Relaxed surfaces of Mn2GeTe4 (Pnma)

Miller indices refer to the conventional cell with roughly a = 14.3 Å, b = 8.3 Å, c = 6.8 Å. A slab's termination, or an adsorbate's site, needn't be the most stable one. Unless it was free, the lattice is the bulk crystal's, which may come from another functional.

A (100) slab (4 Ge, 8 Mn and 16 Te atoms, net moment 0.1 μB), relaxed in r2SCAN+rVV10:
28
Lattice="6.7932 0 0 0 8.2556 0 0 0 28.0937" pbc="T T F"
Te 5.127 0.115 7.956
Te 5.127 4.013 7.956
Te 1.421 2.064 8.918
Ge 3.956 2.064 9.239
Mn 4.286 6.192 9.182
Te 1.569 6.192 9.354
Mn 6.768 0.101 10.318
Mn 6.768 4.027 10.318
Te 5.1 2.064 11.594
Ge 2.623 6.192 11.781
Te 5.266 6.192 11.751
Te 1.49 0.007 12.892
Te 1.49 4.12 12.892
Mn 3.358 2.064 13.74
Mn 6.754 6.192 14.353
Te 4.887 4.135 15.201
Te 4.887 8.248 15.201
Te 1.869 2.064 16.343
Ge 6.02 2.064 16.313
Te 1.704 6.192 16.5
Mn 3.372 4.229 17.776
Mn 3.372 8.155 17.776
Te 4.966 2.064 18.739
Mn 0.889 2.064 18.912
Ge 0.559 6.192 18.854
Te 4.817 6.192 19.176
Te 1.73 4.243 20.138
Te 1.73 8.14 20.138

A (101) slab (8 Ge, 16 Mn and 32 Te atoms, net moment 1.5 μB), relaxed in r2SCAN+rVV10 with the first 18 atoms held:
56
Lattice="8.2556 0 0 0 15.842 0 0 0 26.4866" pbc="T T F"
Te 6.192 14.106 11.181
Mn 6.192 3.455 11.821
Mn 6.192 11.381 11.81
Te 6.192 8.507 12.034
Ge 2.064 5.628 12.165
Te 2.064 8.239 12.155
Te 4.174 1.487 12.689
Te 8.209 1.487 12.689
Ge 6.192 15.75 13.21
Ge 2.064 13.021 13.277
Te 0.047 11.442 13.797
Te 4.081 11.442 13.797
Te 6.192 4.69 14.331
Ge 6.192 7.301 14.322
Te 2.064 4.422 14.452
Mn 2.064 1.548 14.676
Mn 2.064 9.474 14.665
Te 2.064 14.665 15.306
Ge 2.064 0.22 6.918
Te 0.174 14.343 7.848
Te 3.954 14.343 7.848
Ge 6.192 10.585 7.991
Te 2.064 7.289 8.293
Te 6.192 7.877 8.323
Mn 2.064 12.67 8.916
Mn 2.064 4.638 9.024
Te 2.064 1.853 9.167
Te 6.192 1.86 9.37
Te 0.01 10.905 9.804
Te 4.118 10.905 9.804
Mn 4.2 0.157 10.139
Mn 8.183 0.157 10.139
Mn 0.058 8.024 10.089
Mn 4.07 8.024 10.089
Te 4.203 5.111 10.707
Te 8.18 5.111 10.707
Te 2.064 14.366 11.052
Te 6.192 14.405 15.434
Te 0.075 7.818 15.78
Te 4.052 7.818 15.78
Mn 0.072 12.772 16.347
Mn 4.055 12.772 16.347
Mn 4.186 4.905 16.398
Mn 8.198 4.905 16.398
Te 4.137 2.024 16.682
Te 8.246 2.024 16.682
Te 2.064 11.069 17.117
Te 6.192 11.076 17.319
Mn 6.192 8.291 17.463
Mn 6.192 0.259 17.57
Te 2.064 5.052 18.164
Te 6.192 5.639 18.193
Ge 2.064 2.344 18.496
Te 4.301 14.428 18.638
Te 8.082 14.428 18.638
Ge 6.192 12.709 19.569

A (001) slab (8 Ge, 16 Mn and 32 Te atoms, net moment 2.9 μB), relaxed in r2SCAN+rVV10:
56
Lattice="8.2556 0 0 0 14.3115 0 0 0 30.032" pbc="T T F"
Ge 2.064 13.188 7.372
Te 2.064 1.256 8.591
Te 6.192 1.368 8.558
Te 0.112 11.831 8.604
Te 4.016 11.831 8.604
Ge 6.192 8.444 9.893
Mn 4.183 0.106 9.991
Mn 8.2 0.106 9.991
Mn 2.064 10.775 10.175
Mn 6.192 3.394 10.41
Te 6.192 6.06 11.365
Te 4.187 9.512 11.484
Te 8.196 9.512 11.484
Te 2.064 13.237 11.498
Te 2.064 5.723 11.583
Te 6.192 13.217 11.664
Te 4.131 2.346 11.921
Te 8.253 2.346 11.921
Ge 6.192 1.143 13.035
Mn 0.109 6.99 13.005
Mn 4.018 6.99 13.005
Mn 6.192 10.867 13.151
Mn 2.064 3.603 13.461
Ge 2.064 13.211 14.074
Te 6.192 8.293 14.374
Te 2.064 8.327 14.692
Te 4.143 4.781 14.988
Te 8.24 4.781 14.988
Te 4.143 11.937 15.044
Te 8.24 11.937 15.044
Te 2.064 1.171 15.34
Te 6.192 1.137 15.658
Ge 2.064 6.055 15.958
Mn 2.064 10.759 16.571
Mn 6.192 3.711 16.881
Ge 6.192 8.298 16.997
Mn 0.109 14.146 17.027
Mn 4.018 14.146 17.027
Te 4.131 9.502 18.111
Te 8.253 9.502 18.111
Te 6.192 6.062 18.368
Te 2.064 12.878 18.449
Te 4.187 2.356 18.548
Te 8.196 2.356 18.548
Te 2.064 6.082 18.535
Te 6.192 13.216 18.667
Mn 6.192 10.55 19.622
Mn 2.064 3.619 19.857
Mn 4.183 7.262 20.041
Mn 8.2 7.262 20.041
Ge 6.192 1.288 20.139
Te 0.112 4.675 21.428
Te 4.016 4.675 21.428
Te 2.064 8.412 21.441
Te 6.192 8.524 21.474
Ge 2.064 6.032 22.66

A (201) slab (12 Ge, 24 Mn and 48 Te atoms, net moment 2 μB), relaxed in r2SCAN+rVV10 with the first 40 atoms held:
84
Lattice="8.2556 0 0 0 19.7335 0 0 0 29.6433" pbc="T T F"
Te 2.064 16.569 12.001
Te 6.192 16.861 11.969
Te 2.064 6.64 12.067
Mn 2.064 9.426 12.316
Te 6.192 6.623 12.36
Mn 0 4.677 12.483
Mn 4.128 4.677 12.483
Te 2.064 2.732 12.606
Mn 6.192 19.662 12.65
Te 6.192 2.715 12.899
Te 2.064 12.227 12.997
Te 6.192 12.519 12.965
Ge 6.192 15.004 13.768
Te 0.047 9.324 14.464
Te 4.081 9.324 14.464
Ge 2.064 1.031 14.554
Te 0.047 19.102 14.557
Te 4.081 19.102 14.557
Mn 2.064 16.962 14.77
Mn 0 12.205 14.946
Mn 4.128 12.205 14.946
Mn 6.192 7.448 15.122
Ge 6.192 3.646 15.338
Te 4.174 5.308 15.335
Te 8.209 5.308 15.335
Te 4.174 15.087 15.428
Te 8.209 15.087 15.428
Ge 2.064 9.407 16.124
Te 2.064 11.892 16.928
Te 6.192 12.184 16.895
Te 2.064 1.962 16.993
Mn 2.064 4.749 17.242
Te 6.192 1.945 17.287
Mn 0 0 17.41
Mn 4.128 0 17.41
Te 2.064 17.788 17.532
Mn 6.192 14.985 17.577
Te 6.192 17.771 17.826
Te 2.064 7.55 17.924
Te 6.192 7.842 17.891
Te 2.064 11.255 6.994
Te 6.192 11.285 7.318
Te 2.064 7.681 7.693
Te 6.192 7.743 7.864
Mn 0.034 9.621 7.864
Mn 4.094 9.621 7.864
Mn 2.064 13.87 7.95
Te 2.064 16.667 8.04
Te 6.192 17.216 8.164
Ge 6.192 0.181 8.565
Te 0.111 4.054 9.573
Te 4.017 4.054 9.573
Ge 2.064 5.784 9.568
Te 4.214 13.957 9.676
Te 8.169 13.957 9.676
Mn 0.041 16.968 9.941
Mn 4.087 16.968 9.941
Mn 2.064 1.993 9.979
Mn 6.192 11.963 10.116
Te 4.179 0.094 10.45
Te 8.204 0.094 10.45
Ge 6.192 8.351 10.427
Te 4.185 10.022 10.61
Te 8.199 10.022 10.61
Ge 2.064 14.082 11.212
Ge 6.192 10.333 18.693
Te 0.055 4.578 19.351
Te 4.072 4.578 19.351
Mn 2.064 12.652 19.525
Te 0.033 14.496 19.594
Te 4.095 14.496 19.594
Ge 2.064 16.169 19.658
Mn 6.192 2.733 19.873
Mn 4.186 7.375 19.959
Mn 8.198 7.375 19.959
Te 4.294 0.793 20.21
Te 8.089 0.793 20.21
Te 0.062 10.366 20.277
Te 4.066 10.366 20.277
Ge 6.192 18.582 20.466
Ge 2.064 4.379 21.235
Te 2.064 7.068 21.715
Mn 6.192 9.435 21.654
Te 6.192 6.866 21.851
